Relaxed point defects in SmCN2Cl (P21/m)

Each is one defect in a periodic cell, named by the atoms that it adds and removes. Nearby atoms may have rearranged, and its site needn't be the most stable one. Unless it was free, the lattice is the bulk crystal's, which may come from another functional.

One N vacancy (C16Cl16N31Sm16, charge -3), loosely relaxed in r2SCAN:
79
Lattice="1.2053 -7.623 -7.3277 -1.2053 -7.623 7.3277 -9.4278 0 -7.38" pbc="T T T"
Sm -7.675 -6.669 -12.971
Cl -7.417 -8.584 -10.721
Cl -7.373 -4.834 -10.629
Sm -4.915 -8.541 -9.014
N -6.188 -10.656 -8.562
C -7.385 -10.655 -8.399
C -2.135 -6.623 -8.437
C -7.397 -2.75 -8.37
N -3.366 -6.582 -8.298
N -8.613 -10.645 -8.229
N -8.237 -6.778 -8.155
N -8.622 -2.777 -8.183
C -6.823 -7.077 -7.933
C -6.476 -8.103 -6.926
N -5.088 -8.425 -6.706
N -4.941 -4.643 -6.557
N -4.925 -12.458 -6.516
N 0.332 -8.554 -6.444
C -6.172 -4.626 -6.377
C -6.151 -12.473 -6.317
N -7.433 -8.792 -6.258
C -0.904 -8.546 -6.295
N -2.11 -8.538 -6.186
N -2.061 -4.791 -6.156
N -7.363 -4.577 -6.201
N -7.347 -12.475 -6.137
N -7.344 -0.924 -6.141
Sm -3.841 -10.302 -5.833
Sm -8.507 -6.794 -5.824
Sm -3.771 -6.71 -5.812
Sm -8.729 -10.418 -5.626
Sm -8.898 -2.853 -5.592
Sm -3.49 -2.87 -5.609
Cl -6.096 -10.456 -3.954
Cl -6.111 -6.685 -4.01
Cl -5.994 -2.869 -3.968
Cl -5.995 -14.278 -3.899
Cl -0.633 -10.39 -3.86
Cl -0.566 -6.696 -3.834
Cl -3.485 -12.287 -3.453
Cl -3.526 -8.543 -3.521
Cl -8.782 -4.8 -3.472
Cl -3.496 -4.834 -3.483
Cl -8.837 -8.56 -3.394
Cl -3.423 -0.971 -3.429
Sm -5.858 -4.78 -1.797
Sm -6.011 -12.373 -1.738
Sm -0.649 -12.388 -1.749
Sm -5.873 -8.562 -1.75
Sm -0.262 -8.527 -1.52
Sm -0.209 -4.982 -1.497
N -2.134 -14.296 -1.214
N -7.402 -10.374 -1.204
N -2.076 -10.445 -1.19
N -7.406 -6.672 -1.244
N -1.979 -6.708 -1.175
N -2.1 -2.872 -1.189
C -3.279 -10.454 -1.068
C -8.611 -6.68 -1.094
C -3.185 -6.695 -1.059
C -3.301 -2.871 -1.073
N -4.518 -10.466 -0.905
N -9.84 -6.689 -0.914
N -4.424 -6.683 -0.907
N -4.545 -2.868 -0.931
N -0.83 -12.452 0.865
N -0.823 -8.587 0.917
N -6.116 -8.521 0.854
N -0.806 -4.731 0.889
C -2.061 -12.435 1.038
C -7.346 -8.533 1.034
C -2.041 -4.716 1.041
C -2.047 -8.592 1.067
N -3.255 -8.588 1.193
N -3.247 -4.703 1.178
Sm -4.633 -6.62 1.747
Cl -1.987 -6.655 3.408
Cl -1.86 -10.605 3.472
Sm -1.878 -8.61 5.564

One N vacancy (C16Cl16N31Sm16, charge +1), loosely relaxed in r2SCAN:
79
Lattice="1.2053 -7.623 -7.3277 -1.2053 -7.623 7.3277 -9.4278 0 -7.38" pbc="T T T"
Sm -7.625 -6.675 -12.965
Cl -7.539 -8.623 -10.757
Cl -7.539 -4.719 -10.759
Sm -4.698 -8.646 -9.088
N -6.2 -10.5 -8.537
C -7.18 -6.668 -8.457
C -7.404 -10.498 -8.4
C -2.15 -6.671 -8.403
C -7.405 -2.846 -8.4
N -8.355 -6.663 -8.326
N -8.635 -10.494 -8.232
N -3.385 -6.673 -8.233
N -8.636 -2.857 -8.232
N -4.948 -8.539 -6.552
N -4.946 -4.796 -6.555
N -4.908 -12.4 -6.478
N 0.39 -8.565 -6.467
C -6.139 -12.399 -6.298
C -6.171 -8.568 -6.328
C -0.841 -8.568 -6.296
C -6.169 -4.774 -6.33
N -7.342 -12.395 -6.151
N -2.046 -8.573 -6.161
N -2.047 -4.774 -6.163
N -7.342 -0.952 -6.153
N -7.367 -8.585 -6.141
N -7.364 -4.761 -6.141
Sm -8.848 -10.487 -5.661
Sm -8.846 -2.863 -5.656
Sm -3.503 -10.488 -5.63
Sm -3.521 -6.672 -5.637
Sm -3.504 -2.856 -5.628
Sm -8.799 -6.671 -5.543
Cl -5.993 -10.457 -3.965
Cl -0.697 -10.498 -3.95
Cl -6.013 -6.672 -3.966
Cl -5.991 -2.889 -3.965
Cl -0.641 -6.673 -3.915
Cl -6.103 -14.283 -3.834
Cl -3.456 -12.389 -3.42
Cl -8.762 -8.583 -3.42
Cl -3.431 -8.565 -3.428
Cl -8.767 -4.759 -3.417
Cl -3.428 -4.775 -3.425
Cl -3.455 -0.952 -3.426
Sm -5.892 -12.306 -1.754
Sm -0.611 -8.609 -1.751
Sm -0.619 -4.72 -1.758
Sm -0.616 -12.401 -1.713
Sm -5.92 -8.554 -1.746
Sm -5.916 -4.781 -1.746
N -2.149 -14.292 -1.207
N -7.405 -10.46 -1.21
N -2.085 -10.469 -1.208
N -7.407 -6.665 -1.217
N -2.043 -6.667 -1.221
N -2.085 -2.865 -1.207
C -3.288 -10.475 -1.069
C -8.611 -6.668 -1.073
C -3.247 -6.669 -1.071
C -3.288 -2.861 -1.07
N -4.518 -10.485 -0.897
N -9.841 -6.673 -0.898
N -4.478 -6.673 -0.891
N -4.519 -2.855 -0.898
N -6.114 -8.556 0.848
N -0.775 -8.515 0.83
N -0.776 -4.82 0.832
N -0.817 -12.394 0.858
C -2.047 -12.398 1.029
C -7.344 -8.564 1.029
C -2.006 -8.545 1.013
C -2.008 -4.793 1.014
N -3.208 -8.58 1.167
N -3.211 -4.76 1.164
Sm -4.688 -6.672 1.691
Cl -1.908 -10.46 3.374
Cl -1.895 -6.671 3.397
Sm -1.821 -8.556 5.615

One N vacancy (C16Cl16N31Sm16, charge -1), loosely relaxed in r2SCAN:
79
Lattice="1.2053 -7.623 -7.3277 -1.2053 -7.623 7.3277 -9.4278 0 -7.38" pbc="T T T"
Sm -7.602 -6.676 -13.003
Cl -7.547 -8.588 -10.757
Sm -4.797 -8.542 -9.038
Sm -5.032 -4.807 -9.038
N -6.21 -10.516 -8.542
N -6.405 -6.818 -8.531
C -7.414 -10.509 -8.426
C -2.138 -6.66 -8.399
C -7.458 -6.179 -8.449
C -7.387 -2.759 -8.359
N -8.649 -10.507 -8.275
N -3.363 -6.643 -8.206
N -8.613 -2.763 -8.169
N -4.89 -12.402 -6.508
N -4.936 -8.574 -6.492
N 0.391 -8.551 -6.463
N -4.975 -4.779 -6.485
C -6.124 -12.396 -6.352
C -6.171 -8.579 -6.349
C -0.837 -8.548 -6.291
N -7.329 -12.387 -6.24
N -7.376 -8.581 -6.222
N -2.035 -4.807 -6.151
C -6.19 -4.743 -6.248
N -2.042 -8.554 -6.15
N -7.387 -4.726 -6.065
N -7.32 -0.949 -6.139
Sm -8.86 -10.467 -5.723
Sm -3.493 -10.496 -5.643
Sm -3.548 -6.675 -5.632
Sm -3.483 -2.869 -5.618
Sm -8.844 -2.829 -5.603
Sm -8.791 -6.704 -5.541
Cl -5.942 -10.465 -3.96
Cl -0.688 -10.488 -3.971
Cl -6.036 -6.722 -3.968
Cl -6.029 -14.281 -3.938
Cl -0.586 -6.632 -3.882
Cl -6.021 -2.833 -3.933
Cl -8.679 -12.292 -3.603
Cl -3.402 -12.395 -3.471
Cl -8.779 -8.622 -3.464
Cl -3.492 -4.785 -3.478
Cl -3.384 -8.562 -3.405
Cl -8.774 -4.767 -3.403
Cl -3.411 -0.957 -3.434
Sm -0.635 -12.421 -1.751
Sm -0.633 -8.609 -1.757
Sm -5.884 -4.76 -1.754
Sm -5.839 -8.579 -1.738
Sm -0.179 -4.89 -1.564
N -2.137 -14.309 -1.225
N -2.102 -10.501 -1.21
N -7.392 -10.343 -1.188
N -7.39 -6.7 -1.237
N -2.011 -6.627 -1.225
N -2.048 -2.921 -1.193
C -3.309 -10.528 -1.055
C -8.596 -6.707 -1.1
C -3.212 -6.63 -1.076
C -3.251 -2.9 -1.057
N -4.534 -10.543 -0.864
N -9.828 -6.709 -0.929
N -4.447 -6.65 -0.893
N -4.489 -2.877 -0.88
N -0.814 -12.419 0.813
N -0.785 -8.523 0.813
N -6.093 -8.556 0.854
N -0.73 -4.825 0.896
C -2.041 -12.428 1.012
C -7.323 -8.563 1.034
C -2.017 -8.554 0.989
C -1.97 -4.803 1.02
N -3.219 -8.581 1.142
N -3.172 -4.777 1.153
Sm -4.675 -6.666 1.708
Cl -1.892 -10.529 3.362
Cl -1.889 -6.704 3.379
Sm -1.856 -8.628 5.585

One N vacancy (C16Cl16N31Sm16, charge -2, atomic moments summing to 0.6 μB), loosely relaxed in r2SCAN:
79
Lattice="1.2053 -7.623 -7.3277 -1.2053 -7.623 7.3277 -9.4278 0 -7.38" pbc="T T T"
Sm -7.679 -6.682 -12.973
Cl -7.431 -8.572 -10.717
Cl -7.387 -4.846 -10.608
Sm -4.872 -8.542 -9.056
N -6.176 -10.606 -8.549
C -7.374 -10.607 -8.381
C -2.119 -6.619 -8.447
C -7.385 -2.764 -8.368
N -3.35 -6.58 -8.303
N -8.602 -10.6 -8.205
N -8.611 -2.79 -8.182
N -8.25 -6.816 -8.116
C -6.909 -7.133 -7.958
C -6.487 -8.106 -6.843
N -5.11 -8.361 -6.713
N -4.962 -4.715 -6.591
N -4.928 -12.448 -6.515
N 0.336 -8.567 -6.455
C -6.19 -4.682 -6.387
C -6.154 -12.466 -6.314
C -0.9 -8.565 -6.307
N -7.42 -8.778 -6.188
N -2.107 -8.561 -6.201
N -2.061 -4.772 -6.167
N -7.38 -4.64 -6.197
N -7.351 -12.472 -6.133
N -7.346 -0.922 -6.142
Sm -3.792 -10.336 -5.806
Sm -3.706 -6.706 -5.78
Sm -8.618 -6.789 -5.747
Sm -8.752 -10.453 -5.611
Sm -3.526 -2.872 -5.637
Sm -8.881 -2.848 -5.596
Cl -6.07 -10.456 -3.959
Cl -6.094 -6.677 -4.011
Cl -6.006 -2.871 -3.996
Cl -5.988 -14.264 -3.889
Cl -0.613 -10.404 -3.867
Cl -0.584 -6.685 -3.848
Cl -3.466 -12.287 -3.455
Cl -3.52 -8.543 -3.522
Cl -3.503 -4.822 -3.496
Cl -8.813 -8.574 -3.405
Cl -8.772 -4.788 -3.448
Cl -3.421 -0.977 -3.424
Sm -5.952 -12.322 -1.781
Sm -5.882 -8.547 -1.755
Sm -5.879 -4.775 -1.798
Sm -0.627 -12.376 -1.744
Sm -0.325 -8.537 -1.551
Sm -0.284 -4.902 -1.544
N -2.117 -14.289 -1.224
N -7.39 -10.384 -1.201
N -2.071 -10.434 -1.202
N -7.408 -6.666 -1.242
N -1.983 -6.686 -1.172
N -2.089 -2.919 -1.201
C -3.273 -10.444 -1.074
C -8.612 -6.679 -1.092
C -3.19 -6.676 -1.055
C -3.291 -2.891 -1.075
N -4.512 -10.46 -0.912
N -9.842 -6.693 -0.914
N -4.427 -6.668 -0.902
N -4.533 -2.861 -0.925
N -6.118 -8.516 0.848
N -0.828 -12.435 0.866
N -0.831 -8.605 0.912
N -0.804 -4.748 0.883
C -2.061 -12.416 1.033
C -7.348 -8.527 1.031
C -2.041 -4.716 1.042
C -2.056 -8.609 1.068
N -3.263 -8.604 1.198
N -3.245 -4.687 1.184
Sm -4.64 -6.63 1.736
Cl -1.95 -6.663 3.392
Cl -1.838 -10.601 3.471
Sm -1.864 -8.615 5.574

One Sm vacancy (C16Cl16N32Sm15, charge -3), loosely relaxed in r2SCAN:
79
Lattice="1.2053 -7.623 -7.3277 -1.2053 -7.623 7.3277 -9.4278 0 -7.38" pbc="T T T"
Cl -7.518 -8.617 -10.695
Cl -7.514 -4.722 -10.698
Sm -4.743 -8.571 -9.115
N -6.174 -10.492 -8.543
N -6.181 -6.667 -8.528
C -7.38 -10.485 -8.417
C -7.383 -6.669 -8.394
C -2.096 -6.67 -8.386
C -7.382 -2.855 -8.423
N -8.607 -10.48 -8.259
N -8.609 -2.867 -8.266
N -8.61 -6.673 -8.215
N -3.325 -6.673 -8.212
N 0.303 -8.805 -6.597
N -4.832 -12.398 -6.483
N -4.93 -8.58 -6.497
N -4.928 -4.75 -6.498
C -6.079 -12.301 -6.312
C -0.884 -8.664 -6.345
C -6.159 -8.585 -6.317
C -6.158 -4.753 -6.319
N -7.257 -12.178 -6.189
N -7.361 -8.584 -6.166
N -7.36 -4.759 -6.173
N -7.257 -1.178 -6.2
N -2.085 -8.558 -6.131
N -2.087 -4.784 -6.137
Sm -8.835 -6.665 -5.655
Sm -8.849 -10.588 -5.629
Sm -3.506 -10.469 -5.637
Sm -3.491 -6.671 -5.609
Sm -3.51 -2.864 -5.636
Sm -8.852 -2.764 -5.628
Cl -6.024 -6.67 -3.954
Cl -5.933 -14.289 -3.937
Cl -0.699 -10.48 -3.937
Cl -5.964 -10.446 -3.93
Cl -0.738 -6.67 -3.885
Cl -5.963 -2.894 -3.922
Cl -8.754 -8.59 -3.464
Cl -8.758 -4.748 -3.463
Cl -3.407 -12.366 -3.408
Cl -3.469 -8.55 -3.407
Cl -3.466 -4.788 -3.405
Cl -3.404 -0.973 -3.405
Sm -5.947 -12.385 -1.78
Sm -0.548 -8.562 -1.769
Sm -0.544 -4.775 -1.768
Sm -0.586 -12.388 -1.68
Sm -5.921 -8.553 -1.694
Sm -5.923 -4.783 -1.701
N -2.1 -10.403 -1.267
N -2.102 -2.934 -1.267
N -2.099 -14.29 -1.208
N -7.381 -10.465 -1.223
N -7.388 -6.664 -1.17
N -2.056 -6.665 -1.159
C -3.294 -10.447 -1.086
N -9.837 -6.673 -1.124
C -8.612 -6.668 -1.122
C -3.295 -2.891 -1.085
C -3.258 -6.668 -1.034
N -4.523 -10.491 -0.89
N -4.491 -6.671 -0.874
N -4.523 -2.849 -0.885
N -0.903 -12.153 0.735
N -6.038 -8.56 0.844
N -0.785 -8.569 0.843
N -0.788 -4.767 0.845
C -2.091 -12.297 0.982
C -7.284 -8.668 1.012
C -2.012 -8.587 1.019
C -2.014 -4.752 1.021
N -3.215 -8.601 1.172
N -3.218 -4.74 1.175
Sm -4.723 -6.678 1.714
Cl -1.912 -6.671 3.349
Cl -1.908 -10.483 3.387
Sm -1.791 -8.569 5.648

One Sm vacancy (C16Cl16N32Sm15, charge -2, atomic moments summing to 0.7 μB), loosely relaxed in r2SCAN:
79
Lattice="1.2053 -7.623 -7.3277 -1.2053 -7.623 7.3277 -9.4278 0 -7.38" pbc="T T T"
Cl -7.506 -8.609 -10.693
Cl -7.509 -4.73 -10.695
Sm -4.754 -8.552 -9.121
N -6.164 -10.5 -8.54
N -6.179 -6.663 -8.522
C -7.371 -10.494 -8.413
C -7.382 -6.667 -8.391
C -2.09 -6.676 -8.385
C -7.378 -2.843 -8.422
N -8.599 -10.488 -8.254
N -8.607 -2.855 -8.269
N -8.608 -6.671 -8.212
N -3.319 -6.675 -8.207
N 0.29 -8.829 -6.613
N -4.854 -12.422 -6.503
N -4.933 -8.581 -6.497
N -4.934 -4.749 -6.498
C -6.101 -12.327 -6.324
C -0.893 -8.675 -6.348
C -6.163 -8.584 -6.313
C -6.164 -4.751 -6.316
N -7.281 -12.22 -6.198
N -7.364 -8.584 -6.158
N -7.366 -4.756 -6.166
N -7.286 -1.15 -6.189
N -2.088 -8.556 -6.118
N -2.088 -4.781 -6.137
Sm -8.846 -6.672 -5.652
Sm -8.852 -10.589 -5.623
Sm -3.529 -10.479 -5.624
Sm -3.5 -6.666 -5.609
Sm -3.51 -2.859 -5.649
Sm -8.86 -2.775 -5.611
Cl -5.935 -14.289 -3.939
Cl -5.979 -10.463 -3.94
Cl -0.705 -10.472 -3.931
Cl -6.038 -6.659 -3.929
Cl -0.732 -6.674 -3.881
Cl -5.967 -2.878 -3.926
Cl -3.404 -12.365 -3.405
Cl -8.755 -8.578 -3.443
Cl -3.461 -8.559 -3.415
Cl -8.757 -4.761 -3.441
Cl -3.45 -4.778 -3.401
Cl -3.406 -0.972 -3.41
Sm -5.947 -12.392 -1.787
Sm -0.531 -8.551 -1.775
Sm -0.526 -4.795 -1.782
Sm -0.617 -12.359 -1.699
Sm -5.876 -8.58 -1.725
Sm -5.876 -4.756 -1.714
N -2.095 -10.403 -1.268
N -2.086 -2.922 -1.277
N -2.092 -14.301 -1.21
N -7.377 -10.456 -1.219
N -7.364 -6.669 -1.174
N -2.05 -6.668 -1.166
C -3.289 -10.446 -1.089
N -9.809 -6.674 -1.071
C -8.584 -6.668 -1.079
C -3.279 -2.873 -1.086
C -3.251 -6.671 -1.038
N -4.518 -10.489 -0.895
N -4.485 -6.673 -0.877
N -4.504 -2.826 -0.88
N -0.902 -12.172 0.725
N -0.792 -8.573 0.842
N -6.07 -8.532 0.828
N -0.796 -4.764 0.84
C -2.091 -12.307 0.977
C -7.313 -8.643 1.005
C -2.019 -8.584 1.015
C -2.023 -4.75 1.014
N -3.224 -8.594 1.166
N -3.227 -4.737 1.169
Sm -4.715 -6.672 1.727
Cl -1.908 -10.494 3.387
Cl -1.907 -6.668 3.376
Sm -1.813 -8.593 5.603

One C vacancy (C15Cl16N32Sm16, charge -3, atomic moments summing to 0.7 μB), relaxed in r2SCAN:
79
Lattice="1.2053 -7.623 -7.3277 -1.2053 -7.623 7.3277 -9.4278 0 -7.38" pbc="T T T"
Sm -7.632 -6.671 -12.986
Cl -7.56 -8.557 -10.793
Cl -7.56 -4.779 -10.795
Sm -4.904 -8.465 -8.951
Sm -4.897 -4.87 -8.952
N -8.889 -6.667 -8.597
N -6.229 -10.491 -8.516
C -7.438 -10.494 -8.4
C -7.436 -2.845 -8.399
C -2.081 -6.67 -8.33
N -8.664 -10.493 -8.247
N -8.663 -2.849 -8.246
N -6.151 -6.666 -8.129
N -3.308 -6.675 -8.14
Sm -8.179 -6.673 -6.606
N -4.913 -12.393 -6.46
N 0.41 -8.566 -6.488
N -4.81 -8.657 -6.367
N -4.809 -4.687 -6.373
C -6.143 -12.394 -6.296
C -0.818 -8.59 -6.316
N -7.35 -12.397 -6.17
C -6.034 -8.768 -6.232
N -2.018 -8.609 -6.165
N -2.02 -4.734 -6.16
C -6.033 -4.577 -6.231
N -7.35 -0.946 -6.17
N -7.234 -8.87 -6.141
N -7.232 -4.475 -6.133
Sm -8.884 -10.472 -5.627
Sm -3.429 -10.548 -5.604
Sm -3.475 -6.675 -5.584
Sm -8.884 -2.871 -5.625
Sm -3.432 -2.796 -5.601
Cl -0.787 -6.668 -4.105
Cl -0.72 -10.499 -3.993
Cl -5.968 -6.669 -3.992
Cl -6.044 -14.29 -3.895
Cl -5.968 -10.573 -3.876
Cl -5.969 -2.768 -3.879
Cl -3.411 -12.434 -3.417
Cl -8.73 -8.622 -3.411
Cl -3.438 -8.616 -3.416
Cl -8.732 -4.72 -3.411
Cl -3.438 -4.725 -3.421
Cl -3.411 -0.906 -3.417
Sm -0.612 -12.378 -1.771
Sm -5.976 -8.611 -1.77
Sm -0.601 -8.457 -1.765
Sm -0.597 -4.876 -1.766
Sm -5.973 -4.725 -1.771
N -2.232 -6.663 -1.314
N -2.085 -14.289 -1.151
N -7.432 -10.471 -1.185
N -2.125 -10.55 -1.21
N -7.425 -6.669 -1.237
N -2.123 -2.785 -1.21
C -8.627 -6.67 -1.09
C -3.419 -6.668 -1.114
C -3.323 -10.501 -1.043
C -3.322 -2.837 -1.046
N -9.853 -6.671 -0.897
N -4.64 -6.672 -0.886
N -4.549 -10.447 -0.838
N -4.548 -2.896 -0.844
N -0.798 -12.391 0.841
N -0.739 -8.556 0.815
N -0.742 -4.773 0.821
N -6.119 -8.564 0.868
C -2.025 -12.373 1.014
C -7.349 -8.569 1.032
C -1.959 -8.519 0.998
C -1.961 -4.821 1.001
N -3.17 -8.508 1.151
N -3.174 -4.84 1.154
Sm -4.661 -6.675 1.724
Cl -1.925 -10.461 3.332
Cl -1.907 -6.67 3.472
Sm -1.816 -8.58 5.559

One interstitial Cl atom (C16Cl17N32Sm16, charge +1), loosely relaxed in r2SCAN:
81
Lattice="1.2053 -7.623 -7.3277 -1.2053 -7.623 7.3277 -9.4278 0 -7.38" pbc="T T T"
Sm -7.665 -6.702 -12.941
Cl -7.47 -8.549 -10.763
Cl -7.568 -4.782 -10.728
Sm -4.747 -8.578 -9.132
N -6.2 -10.472 -8.55
N -6.254 -6.698 -8.527
C -7.394 -10.451 -8.35
C -7.452 -6.663 -8.362
C -2.116 -6.642 -8.387
C -7.442 -2.858 -8.434
N -8.67 -2.862 -8.258
N -3.346 -6.684 -8.218
N -8.677 -6.624 -8.166
N -8.616 -10.437 -8.127
N -4.998 -12.461 -6.622
N -4.977 -8.542 -6.553
N 0.363 -8.592 -6.478
N -4.946 -4.79 -6.489
C -6.22 -12.447 -6.398
C -0.868 -8.633 -6.309
C -6.203 -8.545 -6.343
C -6.174 -4.793 -6.313
N -7.413 -12.426 -6.198
N -2.072 -8.674 -6.16
N -7.398 -8.551 -6.159
N -7.378 -4.792 -6.181
N -7.361 -0.955 -6.221
N -2.052 -4.808 -6.125
Sm -3.719 -10.5 -5.866
Sm -8.761 -2.861 -5.725
Sm -8.841 -10.477 -5.572
Sm -8.883 -6.663 -5.579
Sm -3.534 -6.714 -5.624
Sm -3.534 -2.905 -5.63
Cl -6.148 -14.353 -3.981
Cl -6.07 -10.527 -4.024
Cl -6.064 -6.685 -4.012
Cl -6.048 -2.869 -4.02
Cl -0.705 -6.708 -3.896
Cl -0.335 -10.12 -3.794
Cl -2.111 -11.458 -3.679
Cl -3.873 -12.799 -3.576
Cl -3.492 -8.6 -3.468
Cl -3.484 -0.942 -3.472
Cl -8.757 -8.591 -3.409
Cl -3.47 -4.791 -3.433
Cl -8.748 -4.747 -3.395
Sm -5.979 -4.792 -1.851
Sm -5.937 -8.62 -1.843
Sm -6.062 -12.406 -1.688
Sm -0.651 -4.749 -1.74
Sm -0.471 -12.396 -1.504
Sm -0.611 -8.5 -1.532
N -7.423 -6.724 -1.261
N -2.117 -14.222 -1.211
N -7.444 -10.482 -1.239
N -2.123 -6.652 -1.191
N -2.134 -2.844 -1.242
N -2.066 -10.455 -1.057
C -8.617 -6.73 -1.077
C -3.331 -6.69 -1.122
C -3.337 -2.855 -1.126
C -3.28 -10.51 -1.018
N -4.565 -6.726 -1.002
N -4.573 -2.867 -0.978
N -4.52 -10.564 -0.942
N -9.844 -6.731 -0.867
N -6.143 -8.651 0.744
N -0.818 -12.407 0.938
C -7.369 -8.613 0.94
N -0.871 -4.711 0.9
N -0.827 -8.549 0.959
N -3.325 -4.816 1.018
C -2.111 -4.762 0.978
C -2.054 -12.42 1.086
N -3.269 -8.623 1.15
C -2.061 -8.586 1.08
Sm -4.777 -6.775 1.486
Cl -1.924 -10.486 3.397
Cl -1.9 -6.677 3.427
Sm -1.86 -8.558 5.581

One interstitial Cl atom (C16Cl17N32Sm16, charge -1), relaxed in r2SCAN:
81
Lattice="1.2053 -7.623 -7.3277 -1.2053 -7.623 7.3277 -9.4278 0 -7.38" pbc="T T T"
Sm -7.54 -6.648 -12.876
Cl -7.509 -8.583 -10.695
Cl -7.385 -4.75 -10.694
Sm -4.75 -8.608 -9.132
N -6.276 -10.483 -8.575
C -2.122 -6.791 -8.528
N -6.158 -6.698 -8.532
C -7.472 -10.484 -8.408
C -7.359 -6.686 -8.366
N -3.351 -6.775 -8.349
C -7.339 -2.853 -8.255
N -8.707 -10.485 -8.24
N -8.578 -6.675 -8.163
N -8.547 -2.862 -7.982
N -4.937 -4.811 -6.587
N -4.975 -12.269 -6.542
N -4.989 -8.699 -6.542
C -6.162 -4.799 -6.362
C -6.202 -12.259 -6.333
C -6.218 -8.708 -6.335
N 0.391 -8.525 -6.339
N -1.867 -5.606 -6.26
N -7.397 -12.262 -6.152
N -7.413 -8.702 -6.158
C -0.846 -8.562 -6.215
N -7.35 -4.78 -6.151
N -7.364 -0.944 -6.157
N -2.052 -8.618 -6.125
Sm -3.796 -2.813 -5.77
Sm -9.141 -10.496 -5.741
Sm -3.679 -6.785 -5.694
Sm -3.52 -10.481 -5.627
Sm -8.77 -6.7 -5.561
Sm -8.845 -2.861 -5.542
Cl -6.056 -14.293 -4.017
Cl -6.056 -6.655 -4.021
Cl -6.134 -2.853 -4.02
Cl -5.908 -10.476 -3.927
Cl -0.656 -10.476 -3.937
Cl -0.514 -6.614 -3.777
Cl -3.466 -4.687 -3.623
Cl -3.485 -1.012 -3.604
Cl -3.425 -12.425 -3.437
Cl -8.581 -8.565 -3.368
Cl -3.425 -8.517 -3.44
Cl -8.726 -4.759 -3.381
Sm -5.933 -12.397 -1.815
Sm -5.932 -8.537 -1.827
Sm -5.937 -4.719 -1.809
Sm -0.612 -12.429 -1.748
Sm -0.615 -8.524 -1.727
Sm -0.506 -4.762 -1.538
N -2.128 -14.408 -1.358
N -2.103 -10.475 -1.379
N -2.118 -6.547 -1.315
N -7.355 -10.467 -1.165
C -3.294 -10.471 -1.168
N -7.356 -6.612 -1.215
C -3.32 -6.539 -1.182
C -8.557 -6.639 -1.055
N -2.082 -2.855 -1.076
N -4.551 -6.554 -1.02
C -3.291 -2.854 -1.039
N -4.516 -10.47 -0.933
N -9.776 -6.666 -0.858
N -4.534 -2.854 -0.942
N -6.161 -8.475 0.731
N -0.719 -12.642 0.78
N -0.781 -8.346 0.8
C -1.92 -12.967 0.934
C -2.003 -8.106 0.936
C -7.383 -8.517 0.958
N -3.179 -7.927 1.041
N -0.808 -4.798 0.979
C -2.045 -4.781 1.106
N -3.25 -4.744 1.201
Cl -2.51 -10.566 1.494
Sm -4.863 -6.553 1.647
Cl -1.747 -6.726 3.506
Cl -1.542 -10.449 3.98
Sm -1.711 -8.553 5.807

One interstitial N atom (C16Cl16N33Sm16, charge +1), loosely relaxed in r2SCAN:
81
Lattice="1.2053 -7.623 -7.3277 -1.2053 -7.623 7.3277 -9.4278 0 -7.38" pbc="T T T"
Sm -7.631 -6.66 -12.999
Cl -7.617 -8.611 -10.718
Cl -7.506 -4.903 -10.631
Sm -4.685 -8.568 -9.068
N -8.626 -10.949 -8.462
N -6.2 -10.542 -8.538
N -6.188 -6.717 -8.493
C -7.359 -10.773 -8.414
C -7.393 -6.717 -8.362
C -2.09 -6.66 -8.364
C -7.423 -2.866 -8.383
N -8.623 -6.708 -8.197
N -3.317 -6.647 -8.184
N -8.65 -2.882 -8.206
N -9.412 -10.697 -7.287
N -4.918 -12.37 -6.478
N -4.923 -8.597 -6.496
N 0.396 -8.554 -6.475
N -4.894 -4.768 -6.484
C -6.139 -12.372 -6.255
C -6.148 -8.607 -6.306
C -0.836 -8.556 -6.32
C -6.128 -4.746 -6.315
N -7.355 -8.625 -6.157
N -2.041 -8.561 -6.208
N -7.331 -4.722 -6.189
N -1.858 -4.555 -6.245
N -7.4 -0.929 -6.157
N -7.338 -12.356 -6.067
Sm -8.878 -2.859 -5.652
Sm -3.463 -10.486 -5.637
Sm -8.794 -6.651 -5.649
Sm -3.49 -6.674 -5.63
Sm -3.596 -2.819 -5.627
Sm -8.646 -10.431 -5.145
Cl -0.763 -10.451 -4.052
Cl -0.693 -6.557 -4.106
Cl -6.01 -6.63 -3.968
Cl -6.023 -14.32 -3.934
Cl -6.014 -10.483 -3.916
Cl -6.049 -2.869 -3.916
Cl -3.484 -8.555 -3.495
Cl -8.825 -4.79 -3.533
Cl -3.375 -4.745 -3.457
Cl -3.456 -12.434 -3.441
Cl -3.446 -0.971 -3.392
Cl -8.687 -8.4 -3.272
Sm -0.773 -12.483 -2.069
Sm -5.971 -12.398 -1.716
Sm -5.98 -8.546 -1.748
Sm -5.819 -4.795 -1.732
Sm -0.611 -4.818 -1.725
Sm -0.57 -8.716 -1.459
N -2.195 -10.506 -1.399
N -2.076 -6.771 -1.27
N -2.091 -14.297 -1.174
N -7.426 -10.474 -1.21
C -3.384 -10.471 -1.174
N -7.427 -6.56 -1.182
N -2.073 -2.887 -1.187
C -3.275 -6.742 -1.096
C -8.636 -6.567 -1.057
C -3.276 -2.875 -1.05
N -4.591 -10.463 -0.897
N -4.503 -6.707 -0.899
N -9.87 -6.599 -0.907
N -4.507 -2.865 -0.874
N -0.647 -11.943 0.594
C -1.933 -11.957 0.783
N -6.175 -8.558 0.836
N -0.812 -4.801 0.833
C -7.403 -8.554 1.02
N -0.863 -8.386 1.011
C -2.041 -4.82 1.006
C -2.085 -8.512 1.11
N -3.246 -4.827 1.148
N -3.296 -8.626 1.179
Sm -4.739 -6.696 1.701
Cl -1.952 -6.777 3.357
Cl -1.787 -10.469 3.476
Sm -1.801 -8.592 5.662
